Relaxed structures from a DFT study of a single Ir adatom at a B step (with a triangular microfacet), with Cu in every second site of its edge, of Ir(111)

They can include metastable forms and reference structures, such as a clean host or a free molecule. Learned potentials proposed many of the starting structures, and made any amorphous part.

A clean slab (Cu2Ir94), relaxed in r2SCAN+rVV10 with the first 48 atoms held:
96
Lattice="10.8442 0 0 0 12.7159 0 0 0 24.9" pbc="T T F"
Ir 0 4.624 2
Ir 2.711 4.624 2
Ir 5.422 4.624 2
Ir 8.133 4.624 2
Ir 1.356 6.936 2.409
Ir 4.067 6.936 2.409
Ir 6.778 6.936 2.409
Ir 9.489 6.936 2.409
Ir 0 9.248 2.817
Ir 2.711 9.248 2.817
Ir 5.422 9.248 2.817
Ir 8.133 9.248 2.817
Ir 1.356 11.56 3.226
Ir 4.067 11.56 3.226
Ir 6.778 11.56 3.226
Ir 9.489 11.56 3.226
Ir 0 1.156 3.635
Ir 2.711 1.156 3.635
Ir 5.422 1.156 3.635
Ir 8.133 1.156 3.635
Ir 1.356 3.468 4.043
Ir 4.067 3.468 4.043
Ir 6.778 3.468 4.043
Ir 9.489 3.468 4.043
Ir 0 5.78 4.452
Ir 2.711 5.78 4.452
Ir 5.422 5.78 4.452
Ir 8.133 5.78 4.452
Ir 1.356 8.092 4.861
Ir 4.067 8.092 4.861
Ir 6.778 8.092 4.861
Ir 9.489 8.092 4.861
Ir 0 10.404 5.27
Ir 2.711 10.404 5.27
Ir 5.422 10.404 5.27
Ir 8.133 10.404 5.27
Ir 1.356 0 5.678
Ir 4.067 0 5.678
Ir 6.778 0 5.678
Ir 9.489 0 5.678
Ir 0 2.312 6.087
Ir 2.711 2.312 6.087
Ir 5.422 2.312 6.087
Ir 8.133 2.312 6.087
Ir 1.356 4.624 6.496
Ir 4.067 4.624 6.496
Ir 6.778 4.624 6.496
Ir 9.489 4.624 6.496
Ir 2.712 6.928 6.872
Ir 5.421 6.928 6.872
Ir 8.134 6.928 6.872
Ir 10.843 6.928 6.872
Ir 1.356 9.23 7.305
Ir 4.067 9.234 7.3
Ir 6.778 9.23 7.305
Ir 9.489 9.234 7.3
Ir 2.713 11.555 7.688
Ir 5.42 11.555 7.688
Ir 8.136 11.555 7.688
Ir 10.842 11.555 7.688
Ir 1.356 1.131 8.108
Ir 4.067 1.147 8.12
Ir 6.778 1.131 8.108
Ir 9.489 1.147 8.12
Ir 2.713 3.439 8.493
Ir 5.42 3.439 8.493
Ir 8.136 3.439 8.493
Ir 10.842 3.439 8.493
Ir 1.356 5.782 8.912
Ir 4.067 5.774 8.899
Ir 6.778 5.782 8.912
Ir 9.489 5.774 8.899
Ir 0 8.128 9.391
Ir 2.711 8.128 9.391
Ir 5.422 8.128 9.391
Ir 8.133 8.128 9.391
Ir 1.356 10.446 9.714
Ir 4.067 10.41 9.7
Ir 6.778 10.446 9.714
Ir 9.489 10.41 9.7
Ir 0.002 0.001 10.112
Ir 2.709 0.001 10.112
Ir 5.424 0.001 10.112
Ir 8.131 0.001 10.112
Ir 1.356 2.317 10.505
Ir 4.067 2.328 10.514
Ir 6.778 2.317 10.505
Ir 9.489 2.328 10.514
Ir 0.011 4.584 10.893
Ir 2.7 4.584 10.893
Ir 5.433 4.584 10.893
Ir 8.122 4.584 10.893
Ir 1.356 6.809 11.239
Ir 6.778 6.809 11.239
Cu 4.067 6.828 11.264
Cu 9.489 6.828 11.264

A clean slab (Cu2Ir94), relaxed in PBEsol with the first 48 atoms held:
96
Lattice="10.834 0 0 0 12.704 0 0 0 24.8766" pbc="T T F"
Ir 0 4.62 1.998
Ir 2.708 4.62 1.998
Ir 5.417 4.62 1.998
Ir 8.125 4.62 1.998
Ir 1.354 6.929 2.406
Ir 4.063 6.929 2.406
Ir 6.771 6.929 2.406
Ir 9.48 6.929 2.406
Ir 0 9.239 2.815
Ir 2.708 9.239 2.815
Ir 5.417 9.239 2.815
Ir 8.125 9.239 2.815
Ir 1.354 11.549 3.223
Ir 4.063 11.549 3.223
Ir 6.771 11.549 3.223
Ir 9.48 11.549 3.223
Ir 0 1.155 3.631
Ir 2.708 1.155 3.631
Ir 5.417 1.155 3.631
Ir 8.125 1.155 3.631
Ir 1.354 3.465 4.04
Ir 4.063 3.465 4.04
Ir 6.771 3.465 4.04
Ir 9.48 3.465 4.04
Ir 0 5.775 4.448
Ir 2.708 5.775 4.448
Ir 5.417 5.775 4.448
Ir 8.125 5.775 4.448
Ir 1.354 8.084 4.856
Ir 4.063 8.084 4.856
Ir 6.771 8.084 4.856
Ir 9.48 8.084 4.856
Ir 0 10.394 5.265
Ir 2.708 10.394 5.265
Ir 5.417 10.394 5.265
Ir 8.125 10.394 5.265
Ir 1.354 0 5.673
Ir 4.063 0 5.673
Ir 6.771 0 5.673
Ir 9.48 0 5.673
Ir 0 2.31 6.081
Ir 2.708 2.31 6.081
Ir 5.417 2.31 6.081
Ir 8.125 2.31 6.081
Ir 1.354 4.62 6.49
Ir 4.063 4.62 6.49
Ir 6.771 4.62 6.49
Ir 9.48 4.62 6.49
Ir 2.71 6.923 6.867
Ir 5.416 6.923 6.867
Ir 8.127 6.923 6.867
Ir 10.833 6.923 6.867
Ir 1.354 9.223 7.299
Ir 4.063 9.226 7.293
Ir 6.771 9.223 7.299
Ir 9.48 9.226 7.293
Ir 2.711 11.545 7.681
Ir 5.415 11.545 7.681
Ir 8.128 11.545 7.681
Ir 10.832 11.545 7.681
Ir 1.354 1.133 8.099
Ir 4.063 1.147 8.11
Ir 6.771 1.133 8.099
Ir 9.48 1.147 8.11
Ir 2.711 3.438 8.485
Ir 5.415 3.438 8.485
Ir 8.128 3.438 8.485
Ir 10.832 3.438 8.485
Ir 1.354 5.774 8.899
Ir 4.063 5.768 8.889
Ir 6.771 5.774 8.899
Ir 9.48 5.768 8.889
Ir 0.001 8.119 9.382
Ir 2.708 8.119 9.382
Ir 5.418 8.119 9.382
Ir 8.125 8.119 9.382
Ir 1.354 10.436 9.702
Ir 4.063 10.403 9.689
Ir 6.771 10.436 9.702
Ir 9.48 10.403 9.689
Ir 0.002 0.001 10.1
Ir 2.707 0.001 10.1
Ir 5.419 0.001 10.1
Ir 8.124 0.001 10.1
Ir 1.354 2.312 10.493
Ir 4.063 2.323 10.502
Ir 6.771 2.312 10.493
Ir 9.48 2.323 10.502
Ir 0.011 4.578 10.881
Ir 2.698 4.578 10.881
Ir 5.428 4.578 10.881
Ir 8.115 4.578 10.881
Ir 1.354 6.798 11.226
Cu 4.063 6.816 11.249
Ir 6.771 6.798 11.226
Cu 9.48 6.816 11.249

A clean slab (Cu2Ir94), relaxed in RPBE with the first 48 atoms held:
96
Lattice="10.9924 0 0 0 12.8898 0 0 0 25.2404" pbc="T T F"
Ir 0 4.687 2.027
Ir 2.748 4.687 2.027
Ir 5.496 4.687 2.027
Ir 8.244 4.687 2.027
Ir 1.374 7.031 2.442
Ir 4.122 7.031 2.442
Ir 6.87 7.031 2.442
Ir 9.618 7.031 2.442
Ir 0 9.374 2.856
Ir 2.748 9.374 2.856
Ir 5.496 9.374 2.856
Ir 8.244 9.374 2.856
Ir 1.374 11.718 3.27
Ir 4.122 11.718 3.27
Ir 6.87 11.718 3.27
Ir 9.618 11.718 3.27
Ir 0 1.172 3.685
Ir 2.748 1.172 3.685
Ir 5.496 1.172 3.685
Ir 8.244 1.172 3.685
Ir 1.374 3.515 4.099
Ir 4.122 3.515 4.099
Ir 6.87 3.515 4.099
Ir 9.618 3.515 4.099
Ir 0 5.859 4.513
Ir 2.748 5.859 4.513
Ir 5.496 5.859 4.513
Ir 8.244 5.859 4.513
Ir 1.374 8.203 4.927
Ir 4.122 8.203 4.927
Ir 6.87 8.203 4.927
Ir 9.618 8.203 4.927
Ir 0 10.546 5.342
Ir 2.748 10.546 5.342
Ir 5.496 10.546 5.342
Ir 8.244 10.546 5.342
Ir 1.374 0 5.756
Ir 4.122 0 5.756
Ir 6.87 0 5.756
Ir 9.618 0 5.756
Ir 0 2.344 6.17
Ir 2.748 2.344 6.17
Ir 5.496 2.344 6.17
Ir 8.244 2.344 6.17
Ir 1.374 4.687 6.585
Ir 4.122 4.687 6.585
Ir 6.87 4.687 6.585
Ir 9.618 4.687 6.585
Ir 2.749 7.022 6.964
Ir 5.495 7.022 6.964
Ir 8.246 7.022 6.964
Ir 10.991 7.022 6.964
Ir 1.374 9.357 7.401
Ir 4.122 9.359 7.397
Ir 6.87 9.357 7.401
Ir 9.618 9.359 7.397
Ir 2.751 11.715 7.788
Ir 5.494 11.715 7.788
Ir 8.247 11.715 7.788
Ir 10.99 11.715 7.788
Ir 1.374 1.149 8.215
Ir 6.87 1.149 8.215
Ir 4.122 1.164 8.227
Ir 9.618 1.164 8.227
Ir 2.751 3.487 8.605
Ir 5.493 3.487 8.605
Ir 8.247 3.487 8.605
Ir 10.99 3.487 8.605
Ir 1.374 5.861 9.03
Ir 4.122 5.854 9.02
Ir 6.87 5.861 9.03
Ir 9.618 5.854 9.02
Ir 0.002 8.241 9.518
Ir 2.746 8.241 9.518
Ir 5.498 8.241 9.518
Ir 8.242 8.241 9.518
Ir 1.374 10.591 9.84
Ir 4.122 10.555 9.826
Ir 6.87 10.591 9.84
Ir 9.618 10.555 9.826
Ir 0.002 0 10.245
Ir 2.746 0 10.245
Ir 5.498 0 10.245
Ir 8.242 0 10.245
Ir 1.374 2.343 10.645
Ir 6.87 2.343 10.645
Ir 4.122 2.358 10.655
Ir 9.618 2.358 10.655
Ir 0.013 4.638 11.039
Ir 2.735 4.638 11.039
Ir 5.51 4.638 11.039
Ir 8.231 4.638 11.039
Ir 1.374 6.894 11.392
Cu 4.122 6.922 11.447
Ir 6.87 6.894 11.392
Cu 9.618 6.922 11.447
